Relaxed structures: P42/mnm IrO2(101) on R-3m B6O(10-11)

2 cells of IrO2(101) on 2 of B6O(10-11), with [10-1] along [1-210]; the film is strained by −1.8% and −2.2% in the plane and +1.6% along its normal. The learned potential PET-MAD placed the film on the substrate, for up to three pairs of terminations. DFT then relaxed up to 6 Å on each side of the interface, with the rest of the substrate held and the rest of the film rigid, and the same atoms of each slab alone.

The interface (96 B, 20 Ir and 56 O atoms), relaxed in r2SCAN+rVV10:
172
Lattice="-2.8132 4.5773 0 -7.4477 -4.5773 0 0 0 43.2" pbc="T T F"
O -9.608 0.4 6.867
O -4.478 0.4 6.867
B -7.518 -1.468 7.178
B -2.387 -1.468 7.178
B -6.569 2.268 7.172
B -1.438 2.268 7.172
B -7.421 -3.157 7.585
B -8.981 -0.62 7.584
B -3.85 -0.62 7.584
B -5.104 1.421 7.585
B -6.461 -1.87 8.47
B -4.801 -1.899 8.482
B -7.401 -0.343 8.471
B -2.271 -0.343 8.471
B -6.676 1.151 8.482
B -1.545 1.151 8.482
B -4.144 2.707 8.47
B -2.483 2.679 8.482
B -7.471 -3.1 9.356
B -8.954 -0.689 9.356
B -3.823 -0.689 9.356
B -5.154 1.477 9.356
B -3.848 -2.364 9.912
B -7.457 -1.43 9.875
B -2.327 -1.43 9.875
B -1.53 2.213 9.912
O -9.581 0.417 10.123
O -4.45 0.417 10.123
O -6.816 -1.036 11.164
O -1.685 -1.036 11.164
B -6.129 -3.767 11.4
B -4.589 -2.821 11.359
B -3.811 0.811 11.4
B -2.272 1.757 11.359
B -6.107 -2.096 11.933
B -7.442 0.076 11.933
B -2.311 0.076 11.933
B -3.789 2.481 11.933
B -7.1 -3.319 12.819
B -4.589 -1.776 12.8
B -8.981 -0.258 12.819
B -3.85 -0.258 12.819
B -6.47 1.285 12.8
B -4.782 1.258 12.819
B -1.34 1.285 12.8
B -2.272 2.801 12.8
B -6.129 -2.11 13.686
B -7.463 0.062 13.686
B -2.333 0.062 13.686
B -3.811 2.468 13.686
B -4.628 -2.845 14.219
B -2.311 1.733 14.219
B -6.168 -3.791 14.261
B -3.85 0.787 14.261
O -6.754 -0.998 14.455
O -1.624 -0.998 14.455
O -4.003 -2.46 15.514
O -1.685 2.117 15.514
B -6.906 -4.245 15.709
B -4.589 0.333 15.709
B -6.129 -0.613 15.75
B -0.998 -0.613 15.75
B -4.628 -1.348 16.283
B -6.107 1.057 16.283
B -0.976 1.057 16.283
B -2.311 3.229 16.283
B -6.906 -3.2 17.15
B -6.168 -1.682 17.169
B -7.1 -0.166 17.169
B -1.969 -0.166 17.169
B -8.788 -0.139 17.15
B -3.657 -0.139 17.15
B -4.589 1.377 17.15
B -3.85 2.895 17.169
B -4.65 -1.362 18.036
B -6.129 1.044 18.036
B -0.998 1.044 18.036
B -2.333 3.215 18.036
B -6.945 -4.269 18.569
B -6.168 -0.638 18.611
B -1.037 -0.638 18.611
B -4.628 0.309 18.569
O -3.941 -2.422 18.805
O -1.624 2.155 18.805
O -4.002 0.7 19.848
O -6.339 -3.855 19.87
B -1.78 -1.085 20.041
B -8.442 -2.017 20.09
B -3.318 -2.038 20.101
B -6.9 -1.089 20.074
B -3.31 -0.374 20.601
B -8.441 -0.347 20.608
B -4.61 1.818 20.628
B -6.971 -2.756 20.684
B -1.793 -0.024 21.439
B -1.974 3.022 21.445
B -4.292 -1.603 21.543
B -6.937 -0.003 21.456
B -6.137 1.488 21.525
B -1.08 1.505 21.532
B -3.641 3.059 21.474
B -6 -1.563 21.576
B -3.318 -0.374 22.322
B -8.514 -0.349 22.347
B -4.552 1.804 22.387
B -7.039 -2.829 22.508
B -1.786 -1.006 22.887
B -6.026 2.542 22.941
B -8.63 -2.013 22.997
B -6.927 -0.814 22.976
O -9.341 0.541 23.121
O -3.892 0.699 23.085
O -6.323 -0.027 24.04
O -1.473 -0.306 24.117
O -2.121 2.424 24.094
O -5.272 -2.476 24.335
Ir -3.005 0.767 24.942
Ir -6.36 1.906 24.895
Ir -9.972 -0.358 24.976
Ir -6.747 -1.62 25.091
O -4.56 1.679 25.706
O -3.65 -0.919 25.778
O -7.372 -3.242 25.9
O -8.264 -0.606 25.857
O -2.418 1.208 26.796
O -3.314 3.806 26.768
O -6.144 -1.02 26.884
O -7.052 1.541 26.925
Ir -4.39 -1.245 27.645
Ir -3.949 2.178 27.59
Ir -7.684 -0.088 27.675
Ir -0.697 1.011 27.653
O -6.417 -3.792 28.502
O -8.262 -1.777 28.477
O -2.655 -1.47 28.457
O -4.527 0.545 28.468
O -5.211 -1.539 29.434
O -1.518 0.749 29.44
O -3.331 2.784 29.411
O -7.065 0.478 29.459
Ir -5.787 -3.19 30.273
Ir -2.063 -0.901 30.273
Ir -5.33 0.243 30.274
Ir -1.606 2.532 30.274
O -7.348 -2.328 31.124
O -9.115 -0.267 31.124
O -3.625 -0.04 31.124
O -5.391 2.022 31.124
O -5.169 -2.562 32.057
O -1.445 -0.273 32.057
O -6.171 -0.026 32.057
O -2.447 2.262 32.057
Ir -6.705 -1.665 32.912
Ir -2.982 0.624 32.912
Ir -6.278 1.749 32.913
Ir -2.555 4.038 32.913
O -7.291 -3.324 33.712
O -3.567 -1.035 33.712
O -8.256 -0.757 33.711
O -4.532 1.531 33.711
O -6.11 -1.018 34.707
O -2.386 1.27 34.707
O -7.125 1.51 34.707
O -3.401 3.799 34.707
Ir -8.036 -3.488 35.523
Ir -4.312 -1.2 35.523
Ir -7.772 -0.175 35.524
Ir -4.048 2.113 35.524
O -6.371 -3.837 36.366
O -8.213 -1.817 36.373
O -2.647 -1.549 36.366
O -4.489 0.471 36.373

The strained slab of P42/mnm IrO2(101) alone (20 Ir and 40 O atoms), relaxed in r2SCAN+rVV10:
60
Lattice="-2.8132 4.5773 0 -7.4477 -4.5773 0 0 0 25.6" pbc="T T F"
O -5.219 -2.494 6.746
O -1.496 -0.205 6.746
O -6.204 0.055 6.747
O -2.48 2.344 6.747
Ir -6.647 -1.602 7.554
Ir -2.923 0.687 7.554
Ir -6.354 1.732 7.554
Ir -2.63 4.02 7.554
O -7.292 -3.274 8.355
O -3.568 -0.985 8.355
O -8.294 -0.736 8.355
O -4.571 1.552 8.355
O -6.153 -1.001 9.358
O -2.429 1.288 9.358
O -7.112 1.562 9.358
O -3.388 3.851 9.358
Ir -4.401 -1.227 10.156
Ir -7.702 -0.103 10.156
Ir -0.677 1.061 10.156
Ir -3.978 2.186 10.156
O -6.414 -3.774 11.014
O -8.245 -1.746 11.015
O -2.69 -1.485 11.014
O -4.521 0.543 11.015
O -5.245 -1.514 11.953
O -7.065 0.522 11.953
O -1.522 0.775 11.953
O -3.341 2.81 11.953
Ir -5.796 -3.168 12.797
Ir -2.072 -0.879 12.797
Ir -5.339 0.265 12.797
Ir -1.616 2.553 12.797
O -7.358 -2.307 13.648
O -9.124 -0.245 13.648
O -3.634 -0.018 13.648
O -5.4 2.043 13.648
O -5.178 -2.54 14.581
O -1.454 -0.251 14.581
O -6.18 -0.005 14.58
O -2.456 2.284 14.58
Ir -6.715 -1.643 15.436
Ir -2.991 0.645 15.436
Ir -6.288 1.771 15.437
Ir -2.564 4.059 15.437
O -7.3 -3.303 16.235
O -3.576 -1.014 16.235
O -8.265 -0.736 16.235
O -4.542 1.553 16.235
O -6.119 -0.997 17.231
O -2.395 1.292 17.231
O -7.134 1.532 17.231
O -3.41 3.82 17.231
Ir -8.045 -3.467 18.047
Ir -4.321 -1.178 18.047
Ir -7.781 -0.154 18.048
Ir -4.058 2.135 18.048
O -6.381 -3.816 18.89
O -8.222 -1.796 18.896
O -2.657 -1.527 18.89
O -4.498 0.493 18.896
